Relaxed point defects in TbYB4 (P6/mmm)

Each is one defect in a periodic cell, named by the atoms that it adds and removes. Nearby atoms may have rearranged, and its site needn't be the most stable one. Unless it was free, the lattice is the bulk crystal's, which may come from another functional.

One interstitial H atom (B12HTb3Y3), relaxed in r2SCAN+rVV10 with the lattice free:
19
Lattice="-4.9704 -2.8697 0 4.9704 -2.8697 0 0 0 7.7417" pbc="T T T"
Tb -1.633 -2.895 0.039
Tb 1.656 -2.852 0.039
Tb -0.026 -0.025 0.039
B 0.002 -3.839 1.975
B -3.315 -1.924 1.992
B -0.001 -1.924 1.969
B 3.313 -1.924 1.969
B -1.661 -0.969 1.975
B 1.656 -0.964 1.975
Y -1.663 -2.878 3.899
Y 1.656 -2.886 3.899
Y 0.004 -0.008 3.899
B -0.047 -3.81 5.789
B -3.315 -1.924 5.836
B -0.001 -1.924 5.812
B 3.313 -1.924 5.812
B 1.656 -1.021 5.789
B -1.611 -0.94 5.789
H -3.315 -1.924 7.114
